Relaxed structures from a DFT study of the aqueous cleavage of the Si-H bond of Si(SiH3)(SnH3)(OH)-H (a cluster model of SiGeSn) by OH⁻; 3 further explicit waters

They can include metastable forms and fragments. Learned potentials proposed many of the starting structures.

The reactants' complex (15 H, 5 O, 2 Si and 1 Sn atoms, charge -1, singlet), relaxed in B3LYP-D4 in a continuum of water:
23
pbc="F F F"
O 1.168 0.355 -0.227
Si 0.288 1.003 0.962
Si -1.282 2.593 0.211
Sn -1.061 -0.813 2.25
H 1.12 1.687 2.006
O -0.295 -0.155 -2.455
O 1.447 -2.262 -0.177
O 3.124 1.722 -1.372
O -1.029 -2.689 -1.283
H 2.726 2.127 -2.156
H -2.35 1.962 -0.614
H -1.949 3.255 1.369
H -0.658 3.663 -0.619
H -2.295 -1.551 1.291
H -0.085 -2.124 2.812
H -1.878 -0.213 3.65
H 0.263 0.082 -1.667
H 1.456 -2.52 0.756
H 1.39 -1.255 -0.167
H 2.374 1.215 -0.94
H -0.145 -2.612 -0.841
H -0.667 -1.023 -2.198
H -1.662 -2.447 -0.589

The products' complex (15 H, 5 O, 2 Si and 1 Sn atoms, charge -1, singlet), relaxed in B3LYP-D4 in a continuum of water:
23
pbc="F F F"
O -0.47 1.83 1.518
Si 0.661 0.949 0.656
Si 2.593 2.298 0.656
Sn -0.278 0.794 -1.787
H -1.416 -3.226 -1.421
O 0.91 -0.53 1.211
O -1.343 -1.859 1.517
O -2.827 0.419 1.229
O 1.878 -2.286 -0.556
H -1.377 1.436 1.492
H 3.653 1.671 -0.184
H 3.163 2.484 2.022
H 2.327 3.652 0.093
H -0.163 2.243 -2.731
H 0.482 -0.412 -2.772
H -1.963 0.388 -1.845
H -1.634 -2.504 -1.526
H -1.436 -2.408 0.724
H -0.454 -1.392 1.404
H -2.989 0.503 0.276
H -2.383 -0.464 1.325
H 1.527 -1.622 0.106
H 1.54 -1.967 -1.407

An intermediate (15 H, 5 O, 2 Si and 1 Sn atoms, charge -1, singlet), relaxed in B3LYP-D4 in a continuum of water:
23
pbc="F F F"
O 1.006 0.76 1.387
Si -0.041 -0.551 1.12
Si 0.675 -2.769 0.736
Sn -2.66 -0.344 1.235
H -0.021 -0.82 2.647
O -0.862 2.414 -1.249
O 2.334 0.116 -1.872
O 1.911 2.644 -0.721
O -0.072 -0.1 -0.673
H 1.263 1.311 0.623
H 2.116 -2.947 1.104
H 0.548 -3.314 -0.651
H -0.083 -3.701 1.627
H -3.409 -1.324 2.463
H -3.208 1.258 1.64
H -3.594 -0.704 -0.19
H -1.415 2.72 -0.515
H 2.215 0.03 -2.83
H 2.187 1.856 -1.239
H -0.654 1.465 -1.031
H 0.962 2.752 -0.951
H 1.433 -0.045 -1.482
H -0.632 -0.709 -1.178

An intermediate (15 H, 5 O, 2 Si and 1 Sn atoms, charge -1, singlet), relaxed in B3LYP-D4 in a continuum of water:
23
pbc="F F F"
O 0.067 -0.932 1.458
Si -0.902 -1.054 0.14
Si -1.621 -3.286 -0.007
Sn 0.386 -0.405 -2.03
H 1.526 0.888 1.744
O -2.281 -0.149 0.255
O 0.664 2.752 0.368
O 3.472 0.158 0.324
O -2.031 2.521 0.297
H 0.71 -0.113 1.573
H -2.516 -3.479 -1.18
H -0.451 -4.192 -0.17
H -2.364 -3.706 1.214
H 0.919 1.232 -2.128
H -0.6 -0.645 -3.429
H 1.791 -1.37 -2.285
H -2.207 0.846 0.272
H 0.896 2.48 -0.536
H 1.018 1.997 0.939
H 2.707 0.451 0.9
H 4.259 0.458 0.802
H -1.047 2.653 0.365
H -2.395 2.895 1.114
